Relaxed point defects in In4Ga2O9 (C2/m)

Each is one defect in a periodic cell, named by the atoms that it adds and removes. Nearby atoms may have rearranged, and its site needn't be the most stable one. Unless it was free, the lattice is the bulk crystal's, which may come from another functional.

O in place of one In atom (Ga12In23O55, charge +2, atomic moments summing to 2.6 μB), loosely relaxed in r2SCAN:
90
Lattice="0 9.8683 0 -7.8306 4.9341 6.0433 11.7805 0 5.9185" pbc="T T T"
Ga -1.495 1.614 1.245
Ga -1.496 8.246 1.246
In -1.491 4.93 1.332
O -0.625 9.864 1.545
O -0.527 3.142 1.68
O -0.528 6.718 1.683
In 1.467 9.865 1.795
In 1.599 3.261 1.861
In 1.599 6.601 1.861
O 3.783 9.861 2.055
O 3.725 3.315 2.542
O 3.723 6.548 2.544
O -2.807 8.217 2.607
O -2.806 11.514 2.605
O -2.849 4.932 2.93
O 1.556 4.931 3.327
O 1.528 1.591 3.412
O 1.527 8.273 3.412
In 3.632 1.796 4.059
In 3.665 4.933 4.106
In 3.632 8.071 4.057
In -2.868 9.867 4.12
O 5.773 1.876 4.165
In -2.958 3.176 4.165
In -2.959 6.686 4.17
O 5.775 7.992 4.164
O 5.805 4.933 4.432
O -0.746 9.866 4.506
In 6.594 9.869 4.583
O -0.889 3.129 4.681
Ga 6.776 3.367 4.709
Ga 6.777 6.498 4.71
O -0.891 6.734 4.693
In 0.133 4.932 4.777
Ga 0.194 8.274 4.786
Ga 0.193 11.458 4.784
O 3.682 9.868 5.059
O 9.866 4.931 5.298
O 9.791 1.634 5.399
O 3.243 3.334 5.434
O 3.245 6.535 5.432
O 9.791 8.229 5.4
O -3.311 8.26 5.508
O -3.306 11.477 5.51
O -3.774 4.937 5.797
O 7.27 3.342 6.5
O 7.267 6.526 6.5
O 0.807 8.274 6.53
O 7.109 9.867 6.53
O 0.799 11.462 6.532
O -5.959 6.575 6.583
O -5.961 13.154 6.582
O 0.75 4.93 6.677
O -5.893 9.866 6.701
O -3.191 4.949 7.013
In 3.792 9.871 7.12
Ga 3.794 3.342 7.207
Ga 3.799 6.531 7.203
Ga -2.777 8.311 7.266
Ga -2.774 11.432 7.268
O 4.795 8.082 7.372
O 4.795 11.659 7.373
O 4.722 4.935 7.46
O -1.812 9.87 7.504
O -1.694 6.858 7.735
In 6.885 8.195 7.788
In 6.885 11.54 7.786
O -1.705 12.89 7.756
In 6.813 4.932 7.87
In 0.452 6.614 7.877
In 0.311 9.866 7.892
In 0.444 13.12 7.88
O 2.52 6.58 8.574
O 2.424 9.867 8.622
O 2.515 13.154 8.575
O 6.849 9.868 9.248
O 0.337 4.935 9.33
O 6.744 3.294 9.401
O 6.744 6.569 9.401
O 0.262 8.25 9.417
O 0.262 11.483 9.418
In 2.361 4.932 10.125
In 2.335 8.193 10.105
In 2.334 11.538 10.105
O 4.485 4.93 10.442
O 4.428 8.079 10.393
O 4.427 11.649 10.39
Ga 5.378 6.536 10.713
In 5.395 9.863 10.679
Ga 5.377 13.19 10.712

O in place of one In atom (Ga12In23O55, charge -2, atomic moments summing to 0.9 μB), loosely relaxed in r2SCAN:
90
Lattice="0 9.8683 0 -7.8306 4.9341 6.0433 11.7805 0 5.9185" pbc="T T T"
Ga -1.442 1.568 1.215
Ga -1.457 8.303 1.216
In -1.361 4.922 1.256
O -0.443 3.098 1.48
O -0.447 6.765 1.453
O -0.614 9.866 1.469
In 1.659 3.109 1.903
In 1.57 6.599 2.089
O -2.833 8.25 2.538
O -2.83 11.522 2.538
O 3.767 3.336 2.588
O 3.724 6.578 2.558
O -2.849 4.94 2.668
O 4.353 9.885 3.156
O 1.477 4.886 3.418
O 1.583 1.764 3.539
O 1.567 8.124 3.531
In -2.937 3.235 4.12
In 3.601 4.932 4.115
In -2.938 6.692 4.125
In -2.832 9.908 4.079
In 3.549 1.712 4.223
In 3.543 8.183 4.221
O -0.827 6.83 4.349
O -0.854 3.044 4.392
O 5.767 4.943 4.491
O -0.736 9.891 4.509
In 6.299 9.876 4.468
O 5.653 1.952 4.583
O 5.641 7.934 4.557
Ga 6.743 3.39 4.736
Ga 6.727 6.501 4.742
Ga 0.208 8.306 4.749
Ga 0.231 11.464 4.75
In -0.12 4.932 4.77
O 9.807 4.923 5.26
O -2.615 4.969 5.279
O 9.695 1.646 5.384
O 9.712 8.227 5.374
O -3.279 8.347 5.442
O 3.216 3.378 5.513
O 3.227 6.501 5.504
O 3.208 9.877 5.477
O -3.368 11.482 5.462
O -4.982 14.183 6.335
O -5.776 13.075 6.399
O 7.316 3.37 6.499
O 7.308 6.534 6.499
O -5.469 6.698 6.47
O 0.663 8.246 6.544
O 6.573 9.865 6.545
O 0.601 4.944 6.65
O 0.669 11.51 6.554
O -6.011 9.887 6.826
Ga -2.793 8.304 7.241
Ga -2.791 11.469 7.245
Ga 3.731 3.383 7.257
In -2.95 4.961 7.27
Ga 3.739 6.498 7.259
In 4.048 9.88 7.295
O -1.83 6.749 7.495
O -1.838 9.891 7.506
O -1.838 13.028 7.493
O 4.712 4.937 7.555
O 4.755 7.98 7.643
O 4.766 11.778 7.645
In 6.888 11.571 7.737
In 6.853 4.954 7.831
In 6.87 8.174 7.78
In 0.321 9.875 7.846
In 0.267 6.619 7.859
In 0.262 13.138 7.86
O 2.396 6.545 8.582
O 2.435 9.869 8.636
O 2.402 13.198 8.595
O 6.818 9.883 9.245
O 0.16 4.942 9.333
O 6.736 3.314 9.359
O 6.75 6.545 9.385
O 0.19 8.251 9.395
O 0.172 11.502 9.396
In 2.246 4.947 10.136
In 2.327 8.186 10.078
In 2.276 11.534 10.081
O 4.438 4.956 10.474
O 4.427 8.049 10.501
O 4.388 11.607 10.471
Ga 5.281 13.194 10.515
Ga 5.46 6.513 10.794
In 5.466 9.831 10.774

O in place of one In atom (Ga12In23O55, charge -4, atomic moments summing to 0.9 μB), loosely relaxed in r2SCAN:
90
Lattice="0 9.8683 0 -7.8306 4.9341 6.0433 11.7805 0 5.9185" pbc="T T T"
O 1.344 4.936 0.736
Ga -1.522 1.55 1.181
Ga -1.521 8.318 1.179
In -1.143 4.935 1.251
O -0.68 9.868 1.457
O -0.499 3.018 1.555
O -0.495 6.852 1.554
In 1.635 3.089 1.846
In 1.638 6.785 1.847
O 2.904 9.951 2.403
O 3.772 3.319 2.512
O 3.777 6.557 2.517
O -2.848 8.221 2.542
O -2.849 11.513 2.545
O -2.741 4.932 2.641
O 1.567 4.946 3.262
O 4.853 9.817 3.282
O 1.542 7.892 3.633
O 1.527 2.026 3.656
In 3.574 1.635 4.049
In 3.61 4.932 4.047
In -2.821 9.866 4.011
In -2.953 3.238 4.103
In -2.944 6.628 4.097
In 3.584 8.22 4.071
O 5.781 4.93 4.446
O -0.891 3.144 4.521
O -0.875 6.727 4.514
O -0.702 9.869 4.484
In 6.481 9.857 4.582
O 5.656 1.92 4.685
In 0.143 4.93 4.694
O 5.664 7.926 4.74
Ga 6.713 3.368 4.763
Ga 6.726 6.482 4.771
Ga 0.187 8.248 4.771
Ga 0.174 11.494 4.776
O 9.697 1.618 5.325
O -3.287 4.936 5.251
O 9.907 4.934 5.272
O 9.7 8.248 5.323
O 3.059 9.868 5.337
O 3.273 3.349 5.435
O 3.255 6.512 5.44
O -3.252 8.322 5.382
O -3.266 11.405 5.383
O -5.496 6.833 6.358
O -5.489 12.935 6.377
O 7.328 3.353 6.504
O 7.352 6.499 6.508
O 7.069 9.867 6.545
O 0.706 4.93 6.634
O 0.626 8.239 6.579
O 0.623 11.491 6.581
Ga 3.76 3.36 7.187
In -3.232 4.928 7.248
Ga 3.756 6.503 7.189
Ga -2.786 8.247 7.17
In 3.799 9.865 7.189
Ga -2.785 11.478 7.17
O -1.877 6.674 7.425
O -1.871 13.048 7.406
O 4.728 4.932 7.503
O 4.729 8.057 7.527
O -1.875 9.863 7.48
O 4.732 11.672 7.523
In 6.91 4.93 7.849
In 0.207 6.581 7.835
In 6.85 8.17 7.751
In 6.848 11.556 7.761
In 0.209 13.147 7.837
In 0.232 9.865 7.876
O 2.417 6.562 8.53
O 2.422 13.17 8.528
O 2.33 9.867 8.624
O 6.776 9.863 9.231
O 6.721 3.294 9.305
O 0.232 4.93 9.302
O 6.722 6.571 9.299
O 0.15 8.219 9.404
O 0.154 11.513 9.407
In 2.347 4.933 10.058
In 2.273 8.177 10.066
In 2.283 11.558 10.065
O 4.373 8.052 10.377
O 4.384 11.685 10.388
O 4.5 4.935 10.465
Ga 5.441 6.546 10.721
In 5.369 9.863 10.698
Ga 5.445 13.194 10.734

Ga in place of one O atom (Ga13In24O53, charge +1), relaxed in r2SCAN:
90
Lattice="0 9.8683 0 -7.8306 4.9341 6.0433 11.7805 0 5.9185" pbc="T T T"
Ga -1.465 8.247 1.241
In -1.522 4.942 1.347
O -0.508 9.83 1.51
O -0.487 6.709 1.562
O -0.497 3.057 1.661
In 1.769 3.233 1.841
In 1.686 9.831 1.833
In 1.638 6.589 1.871
O 3.822 3.313 2.548
O 3.773 6.56 2.535
O -2.783 8.27 2.594
O 3.778 9.821 2.614
O -3.035 4.996 2.737
O -2.576 11.628 2.673
O 1.66 1.551 3.344
O 1.552 4.89 3.335
O 1.531 8.177 3.381
Ga -0.991 2.727 3.518
In 3.704 1.673 4.066
In 3.634 4.931 4.112
In 3.644 8.18 4.074
In -2.794 9.905 4.145
In -3.01 6.73 4.165
In -3.375 3.494 4.409
O 5.755 8.115 4.374
O 5.773 1.782 4.478
O 5.792 4.936 4.451
O -0.916 6.794 4.535
In -0.143 4.898 4.594
O -0.701 9.695 4.582
Ga 6.732 3.347 4.729
Ga 6.693 6.549 4.694
In 6.783 9.871 4.717
Ga 0.267 8.162 4.787
Ga 0.363 11.234 4.793
O 9.722 1.581 5.319
O 9.827 4.896 5.323
O 3.271 9.866 5.254
O 3.277 3.3 5.412
O 3.291 6.565 5.418
O 9.787 8.278 5.382
O -3.435 5.18 5.529
O -3.381 8.359 5.496
O -3.275 11.546 5.45
O 7.267 3.357 6.512
O 0.446 4.9 6.542
O 7.229 6.609 6.463
O 0.864 8.24 6.543
O -5.825 13.147 6.525
O -5.895 6.546 6.558
O 7.369 9.939 6.637
O 0.9 11.377 6.551
O -5.951 9.856 6.689
Ga 10.31 1.472 7.013
Ga 3.8 3.326 7.172
Ga 3.815 6.587 7.182
Ga -2.723 8.31 7.219
In 3.716 9.901 7.192
Ga -2.75 11.475 7.242
In -2.504 4.979 7.332
O -1.678 12.972 7.356
O 4.678 4.953 7.469
O 4.789 8.143 7.478
O -1.798 9.901 7.476
O 4.781 11.652 7.471
O -1.682 6.828 7.567
In 6.767 5.007 7.786
In 0.424 6.6 7.8
In 6.898 8.25 7.804
In 6.87 11.602 7.816
In 0.421 13.07 7.782
In 0.296 9.828 7.899
O 2.492 6.579 8.525
O 2.482 13.142 8.523
O 2.367 9.867 8.707
O 0.301 4.908 9.228
O 6.885 9.962 9.269
O 6.572 3.306 9.361
O 6.673 6.656 9.351
O 0.203 8.211 9.411
O 0.185 11.514 9.391
In 2.364 4.91 9.997
In 2.292 8.185 10.087
In 2.243 11.534 10.142
O 4.34 11.633 10.431
O 4.442 4.96 10.46
O 4.374 8.082 10.481
Ga 5.387 6.551 10.709
In 5.379 9.869 10.654
Ga 5.249 13.19 10.736

Ga in place of one O atom (Ga13In24O53, charge +3), loosely relaxed in r2SCAN:
90
Lattice="0 9.8683 0 -7.8306 4.9341 6.0433 11.7805 0 5.9185" pbc="T T T"
Ga -1.413 1.595 1.209
Ga -1.411 8.27 1.208
O -0.49 3.176 1.483
O -0.489 6.689 1.485
O -0.519 9.867 1.554
In 1.629 9.867 1.794
In 1.565 3.22 1.973
In 1.565 6.647 1.977
O 3.709 3.238 2.586
O 3.709 6.627 2.587
O -2.747 8.212 2.559
O -2.748 11.522 2.562
O -2.895 4.932 2.699
O 3.737 9.864 2.744
O 1.5 1.58 3.432
O 1.501 4.931 3.418
O 1.5 8.286 3.436
In -2.8 9.865 3.978
In 3.617 1.683 4.129
In -3.016 3.234 4.149
In 3.598 4.931 4.094
In -3.012 6.629 4.148
In 3.615 8.183 4.135
O 5.778 4.933 4.319
O 5.717 1.765 4.414
O 5.716 8.101 4.414
O -0.9 3.055 4.483
O -0.897 6.81 4.479
O -0.784 9.869 4.535
Ga 6.672 3.335 4.695
In -0.084 4.932 4.695
Ga 6.671 6.53 4.695
Ga 0.145 8.285 4.732
In 6.745 9.867 4.686
Ga 0.146 11.451 4.729
O 9.774 4.933 5.129
In -5.762 9.882 5.065
O 9.88 1.61 5.344
O 9.888 8.255 5.342
O 3.244 3.294 5.439
O -3.092 4.932 5.385
O 3.245 6.567 5.441
O -3.543 8.35 5.385
O -3.554 11.379 5.386
O 7.314 3.395 6.415
O 7.312 6.469 6.415
Ga 2.323 9.868 6.382
O -5.9 6.598 6.537
O 0.82 8.458 6.506
O 0.826 11.274 6.504
O -5.905 13.138 6.537
O 0.431 4.933 6.639
O 7.446 9.866 6.555
O -5.711 9.869 6.984
In 10.246 4.933 7.095
Ga 3.855 3.272 7.187
Ga 3.855 6.587 7.188
Ga -2.941 8.258 7.168
Ga -2.943 11.472 7.168
In -2.569 4.931 7.339
O 4.706 4.929 7.42
O -1.755 6.841 7.441
O 4.877 8.131 7.357
O -2.017 9.865 7.386
O 4.875 11.595 7.353
O -1.755 12.888 7.439
In 7.012 8.128 7.657
In 7.01 11.604 7.657
In 6.804 4.933 7.845
In 0.381 6.647 7.822
In 0.381 13.088 7.821
In -0.059 9.867 8.041
O 2.415 9.87 8.355
O 2.497 6.632 8.512
In 4.526 9.864 8.479
O 2.496 13.102 8.51
O 6.712 9.866 9.078
O 6.71 3.263 9.317
O 0.34 4.933 9.263
O 6.713 6.603 9.318
O 0.183 8.213 9.378
O 0.182 11.524 9.377
In 2.413 4.934 10.029
In 2.323 8.163 10.082
In 2.323 11.569 10.079
O 4.544 8.316 10.299
O 4.542 11.428 10.295
O 4.527 4.939 10.392
Ga 5.381 6.609 10.662
Ga 5.376 13.137 10.661

Ga in place of one O atom (Ga13In24O53, charge +5), loosely relaxed in r2SCAN:
90
Lattice="0 9.8683 0 -7.8306 4.9341 6.0433 11.7805 0 5.9185" pbc="T T T"
Ga -1.511 8.2 1.268
In -1.339 4.822 1.418
O -0.477 6.719 1.535
O -0.837 9.983 1.456
In 1.953 9.85 1.697
In 1.712 3.306 1.792
In 1.632 6.636 1.806
O -0.4 3.08 2.019
O 3.765 3.301 2.501
O 3.752 6.63 2.549
O 3.888 9.901 2.637
O -2.886 4.889 2.73
O -2.81 8.269 2.659
Ga -0.58 11.267 2.829
O -2.592 11.5 2.781
O 1.653 4.967 3.245
O 1.379 1.562 3.264
O 1.494 8.321 3.329
In 3.892 1.741 3.958
In 3.784 4.942 3.957
In 3.59 8.22 4.035
In -2.853 6.599 4.133
In -3.176 3.325 4.193
In -3.125 9.876 4.229
O -0.725 6.768 4.44
O -0.566 10.136 4.427
O 5.83 1.758 4.637
O 5.813 4.945 4.557
O 5.644 8.155 4.596
Ga 0.094 8.37 4.678
Ga 6.672 6.596 4.798
In 6.834 9.84 4.81
Ga 6.769 3.345 4.857
In 0.889 5.538 4.987
Ga 1.167 10.896 5.06
O 9.58 1.6 5.202
O 2.884 10.039 5.193
O 3.141 3.331 5.281
O 10.497 4.905 5.31
O -3.189 4.966 5.426
O 2.96 6.489 5.382
O 9.767 8.325 5.4
O -3.188 8.235 5.467
O -3.211 11.559 5.474
O -5.812 6.592 6.534
O 7.274 6.633 6.543
O 0.633 8.369 6.485
O -5.826 13.154 6.484
O 7.31 3.269 6.628
O -5.906 9.9 6.604
O 0.048 4.963 6.69
O 0.828 11.472 6.706
O 7.563 10.061 6.756
Ga 9.282 10.904 6.866
Ga 3.691 3.368 7.068
Ga 3.754 6.56 7.13
In -2.317 4.958 7.238
Ga -2.719 8.3 7.225
In 3.562 9.85 7.159
O 4.598 11.619 7.223
O 4.73 8.15 7.268
Ga -2.752 11.506 7.258
O 4.667 4.951 7.361
O -1.877 9.907 7.567
O -1.711 12.933 7.676
In 6.804 4.985 7.818
O -1.767 6.849 7.783
In 6.819 8.206 7.923
In 0.361 13.117 7.934
In 0.316 6.726 7.959
In 0.19 9.896 8.024
In 6.506 11.607 7.955
O 2.418 6.61 8.443
O 2.446 13.209 8.476
O 2.29 9.882 8.717
O 0.297 4.942 9.309
O 6.633 9.916 9.287
O 6.633 3.341 9.352
O 6.774 6.567 9.367
O 0.197 8.295 9.514
O 0.184 11.542 9.536
In 2.412 4.941 9.968
In 2.32 8.174 10.081
O 4.417 7.973 10.229
In 2.266 11.589 10.159
O 4.382 11.754 10.15
O 4.463 4.979 10.442
Ga 5.441 6.533 10.686
In 5.001 9.875 10.709
Ga 5.297 13.234 10.691

Ga in place of one O atom (Ga13In24O53, charge -1), loosely relaxed in r2SCAN:
90
Lattice="0 9.8683 0 -7.8306 4.9341 6.0433 11.7805 0 5.9185" pbc="T T T"
Ga -1.459 1.596 1.213
In -1.484 4.906 1.242
Ga -1.47 8.249 1.215
O -0.465 3.129 1.547
O -0.492 6.702 1.507
O -0.539 9.855 1.458
In 1.631 6.581 1.738
In 1.655 3.243 1.799
In 1.579 9.849 1.849
O 3.753 6.551 2.522
O 3.759 3.285 2.555
O -2.774 8.213 2.582
O -2.757 11.525 2.59
O -2.871 4.945 2.732
O 3.681 9.85 2.787
O 1.589 4.926 3.262
O 1.433 8.116 3.257
O 1.473 1.664 3.36
In 3.537 8.104 4.019
In 3.615 1.746 4.109
In 3.647 4.936 4.08
In -2.949 9.861 4.115
In -2.963 3.257 4.172
In -2.954 6.617 4.171
O 5.791 4.958 4.431
O -0.85 9.86 4.394
O 5.689 1.855 4.533
O -0.863 3.132 4.529
O -0.851 6.751 4.515
O 5.612 8.085 4.501
In 6.64 9.889 4.647
Ga 0.084 11.447 4.635
In 0.122 4.942 4.669
Ga 0.137 8.287 4.654
Ga 6.725 3.369 4.786
Ga 6.674 6.574 4.757
O 9.832 4.927 5.213
O 9.758 1.617 5.373
O -3.195 4.935 5.406
O 3.208 6.575 5.44
O 9.75 8.25 5.371
O 3.203 3.354 5.464
O -3.324 8.255 5.476
O -3.327 11.469 5.465
Ga 1.947 9.776 5.734
O 0.758 11.293 6.439
O 7.338 3.395 6.518
O 7.286 6.544 6.49
O 0.659 8.347 6.541
O -5.767 13.206 6.542
O 0.626 4.919 6.616
O -5.781 6.508 6.566
O -5.814 9.835 6.626
O 7.156 9.887 6.589
In 4.049 9.966 7.137
Ga 3.815 3.377 7.216
Ga 3.805 6.59 7.207
Ga -2.774 8.246 7.231
Ga -2.773 11.449 7.215
In -2.673 4.901 7.343
O 4.724 4.985 7.431
O -1.855 9.853 7.496
O -1.707 12.934 7.538
O -1.749 6.74 7.583
O 4.828 8.073 7.606
O 4.873 11.803 7.668
In 0.365 6.601 7.849
In 6.934 8.189 7.8
In 6.968 11.591 7.795
In 0.399 13.096 7.813
In 6.826 4.96 7.875
In 0.168 9.858 8.111
O 2.459 6.58 8.53
O 2.458 13.159 8.529
O 2.384 9.894 8.598
O 6.818 9.881 9.238
O 0.288 4.912 9.285
O 6.754 3.311 9.385
O 6.74 6.584 9.384
O 0.158 11.569 9.428
O 0.182 8.183 9.452
In 2.352 4.934 10.095
In 2.33 8.182 10.054
In 2.323 11.556 10.074
O 4.487 4.924 10.418
O 4.399 8.031 10.504
O 4.4 11.678 10.523
In 5.335 9.853 10.63
Ga 5.424 6.51 10.726
Ga 5.426 13.203 10.707

Ga in place of one O atom (Ga13In24O53, charge +4, atomic moments summing to 0.7 μB), loosely relaxed in r2SCAN:
90
Lattice="0 9.8683 0 -7.8306 4.9341 6.0433 11.7805 0 5.9185" pbc="T T T"
Ga -1.423 1.587 1.203
In -1.526 4.933 1.183
Ga -1.42 8.277 1.204
O -0.502 3.165 1.493
O -0.5 6.699 1.499
O -0.519 9.867 1.563
In 1.626 9.868 1.794
In 1.546 3.221 1.968
In 1.548 6.646 1.971
O 3.709 3.28 2.538
O 3.71 6.587 2.54
O -2.754 8.21 2.551
O -2.754 11.525 2.553
O -2.896 4.932 2.697
O 3.778 9.865 2.773
O 1.497 4.931 3.423
O 1.545 1.568 3.455
O 1.545 8.297 3.457
In -2.772 9.866 3.945
In 3.678 1.752 4.029
In 3.676 8.114 4.035
In -3.012 3.236 4.126
In 3.592 4.932 4.087
In -3.01 6.63 4.125
O 5.801 4.933 4.265
O 5.736 1.761 4.422
O 5.735 8.105 4.422
O -0.893 3.045 4.499
O -0.892 6.822 4.5
O -0.762 9.869 4.521
Ga 6.675 3.335 4.714
In -0.092 4.933 4.695
Ga 6.675 6.53 4.714
Ga 0.161 8.287 4.723
In 6.77 9.867 4.699
Ga 0.162 11.45 4.723
O 9.752 4.932 5.144
In -5.691 9.877 5.074
O 9.87 1.597 5.341
O 9.88 8.266 5.341
O -3.568 8.362 5.348
O -3.574 11.37 5.349
O 3.26 3.276 5.418
O -3.077 4.933 5.375
O 3.26 6.585 5.419
O 7.291 3.397 6.432
O 7.29 6.467 6.432
O -5.885 6.596 6.549
O 0.832 8.481 6.519
O 0.836 11.253 6.518
O -5.891 13.139 6.549
O 0.408 4.933 6.646
Ga 2.184 9.864 6.568
O 7.459 9.867 6.565
O -5.765 9.868 6.983
Ga -2.951 8.257 7.115
Ga -2.951 11.477 7.116
Ga 3.851 3.262 7.179
Ga 3.852 6.596 7.18
In -2.538 4.933 7.321
O 4.833 8.172 7.326
O -2.028 9.867 7.309
O 4.83 11.553 7.321
O 4.691 4.929 7.401
O -1.757 6.858 7.448
O -1.755 12.876 7.443
In 6.992 8.134 7.655
In 6.99 11.6 7.656
In 0.382 6.637 7.845
In 0.382 13.097 7.845
In 6.789 4.933 7.86
In -0.17 9.868 8.139
O 2.414 9.867 8.439
O 2.495 6.639 8.506
In 4.535 9.863 8.532
O 2.494 13.094 8.505
O 6.71 9.866 9.066
O 6.702 3.257 9.31
O 0.348 4.933 9.27
O 6.704 6.61 9.31
O 0.183 8.2 9.393
O 0.184 11.536 9.394
In 2.432 4.933 10.019
In 2.334 8.159 10.109
In 2.334 11.573 10.106
O 4.553 8.316 10.311
O 4.553 11.425 10.307
O 4.54 4.938 10.4
Ga 5.39 6.61 10.672
Ga 5.385 13.132 10.671

In in place of one O atom (Ga12In25O53, charge +3), loosely relaxed in r2SCAN:
90
Lattice="0 9.8683 0 -7.8306 4.9341 6.0433 11.7805 0 5.9185" pbc="T T T"
Ga -1.432 1.595 1.196
In -1.516 4.933 1.194
Ga -1.427 8.271 1.198
O -0.501 3.163 1.5
O -0.499 6.701 1.503
O -0.536 9.868 1.552
In 1.615 9.868 1.787
In 1.555 3.213 1.98
In 1.556 6.656 1.984
O -2.763 8.208 2.548
O -2.764 11.526 2.55
O 3.715 3.262 2.558
O 3.714 6.605 2.562
O -2.91 4.932 2.69
O 3.729 9.864 2.695
O 1.499 1.582 3.435
O 1.496 4.931 3.433
O 1.499 8.287 3.439
In -2.752 9.865 3.939
In 3.656 1.704 4.056
In -3.033 3.23 4.131
In 3.591 4.932 4.102
In -3.031 6.634 4.131
In 3.652 8.163 4.065
O 5.764 4.933 4.322
O 5.737 1.765 4.402
O 5.734 8.102 4.402
O -0.924 3.057 4.485
O -0.922 6.81 4.484
O -0.763 9.869 4.535
Ga 6.672 3.344 4.678
In -0.097 4.933 4.701
Ga 6.669 6.522 4.679
Ga 0.144 8.27 4.741
In 6.758 9.867 4.677
Ga 0.146 11.467 4.737
In -5.601 9.879 5.096
O 9.723 4.932 5.171
O 9.864 1.604 5.337
O 9.873 8.261 5.337
O 3.264 3.277 5.429
O -3.129 4.932 5.361
O 3.266 6.584 5.432
O -3.553 8.383 5.378
O -3.56 11.347 5.379
In 2.558 9.871 6.303
O 7.272 3.385 6.414
O 7.272 6.479 6.414
O -5.893 6.6 6.542
O 0.814 8.408 6.508
O 0.818 11.326 6.506
O -5.897 13.136 6.543
O 0.447 4.932 6.634
O 7.45 9.867 6.551
O -5.783 9.869 7.004
Ga 3.85 3.266 7.187
Ga 3.852 6.593 7.189
Ga -2.912 8.268 7.158
Ga -2.916 11.461 7.16
In -2.581 4.929 7.303
O 4.693 4.928 7.43
O -1.76 6.831 7.433
O 4.821 8.18 7.377
O -1.975 9.865 7.378
O 4.816 11.544 7.372
O -1.76 12.896 7.431
In 6.976 8.137 7.645
In 6.973 11.595 7.645
In 6.795 4.932 7.835
In 0.379 6.644 7.826
In 0.379 13.091 7.826
In 0.01 9.868 8.005
O 2.501 6.636 8.519
O 2.428 9.869 8.489
O 2.5 13.097 8.517
In 4.547 9.863 8.639
O 6.732 9.866 9.073
O 6.693 3.252 9.309
O 0.345 4.933 9.254
O 6.695 6.613 9.309
O 0.181 8.217 9.369
O 0.179 11.52 9.37
In 2.42 4.933 10.015
In 2.312 8.174 10.103
In 2.313 11.559 10.102
O 4.528 4.938 10.411
O 4.559 8.328 10.354
O 4.558 11.415 10.351
Ga 5.377 6.615 10.671
Ga 5.372 13.128 10.671

In in place of one O atom (Ga12In25O53, charge +5), relaxed in r2SCAN:
90
Lattice="0 9.8683 0 -7.8306 4.9341 6.0433 11.7805 0 5.9185" pbc="T T T"
Ga -1.498 8.359 1.279
In -1.392 4.983 1.413
O -0.476 6.83 1.549
O -0.582 10.038 1.596
In 1.755 3.327 1.654
O -0.484 3.031 1.752
In 1.637 6.651 1.756
In 1.728 9.845 1.769
O 3.75 3.255 2.503
O 3.744 6.627 2.508
O -2.763 8.275 2.684
O 3.732 9.918 2.683
O -2.654 11.575 2.69
O -2.886 4.875 2.768
O 1.606 4.895 3.125
O 1.458 8.248 3.351
In -0.601 11.471 3.396
O 1.439 1.457 3.618
In 3.831 4.94 3.893
In 3.66 1.758 4.082
In 3.559 8.198 4.055
In -3.307 3.365 4.247
In -2.867 6.582 4.161
In -3.132 9.821 4.217
O 5.709 1.803 4.52
O 5.834 4.953 4.502
O -0.723 6.496 4.487
Ga 0.018 8.115 4.613
O 5.606 8.112 4.559
O -0.735 9.827 4.613
Ga 6.726 3.326 4.807
Ga 6.663 6.602 4.824
In 6.722 9.868 4.767
In 1.015 5.279 4.972
O 9.599 1.653 5.225
O 3.09 3.461 5.337
O 10.338 4.918 5.321
O 2.97 6.452 5.343
O 3.03 9.935 5.346
O 9.789 8.376 5.425
Ga 1.171 10.316 5.39
O -3.003 11.558 5.41
O -3.324 4.997 5.464
O -3.307 8.198 5.49
O 0.743 8.514 6.351
O 7.332 3.339 6.548
O 7.325 6.584 6.535
O -5.811 9.949 6.54
O -5.799 13.197 6.464
O -5.842 6.558 6.56
O 0.237 4.94 6.721
O 7.295 9.912 6.693
O 0.674 11.431 6.704
Ga 10.107 1.634 6.91
Ga 3.704 3.386 7.12
Ga 3.73 6.551 7.11
Ga -2.74 8.287 7.223
In -2.529 4.985 7.317
In 3.78 9.879 7.295
Ga -2.722 11.522 7.251
O 4.698 11.7 7.298
O 4.664 4.971 7.371
O 4.749 8.079 7.356
O -1.707 6.836 7.588
O -1.915 9.894 7.603
O -1.739 13.004 7.633
In 6.779 4.982 7.809
In 6.745 11.584 7.812
In 0.331 6.693 7.922
In 6.873 8.205 7.859
In 0.342 13.114 7.942
In 0.146 9.917 8.113
O 2.407 6.63 8.44
O 2.433 13.205 8.508
O 2.303 9.913 8.695
O 6.577 3.317 9.307
O 0.266 4.964 9.326
O 6.678 9.944 9.292
O 6.769 6.582 9.353
O 0.178 8.256 9.463
O 0.17 11.574 9.557
In 2.356 4.955 9.99
In 2.317 8.215 10.035
In 2.234 11.616 10.199
O 4.321 11.761 10.278
O 4.434 5.01 10.444
O 4.395 8.004 10.384
Ga 5.456 6.54 10.679
In 5.067 9.91 10.652
Ga 5.263 13.254 10.676
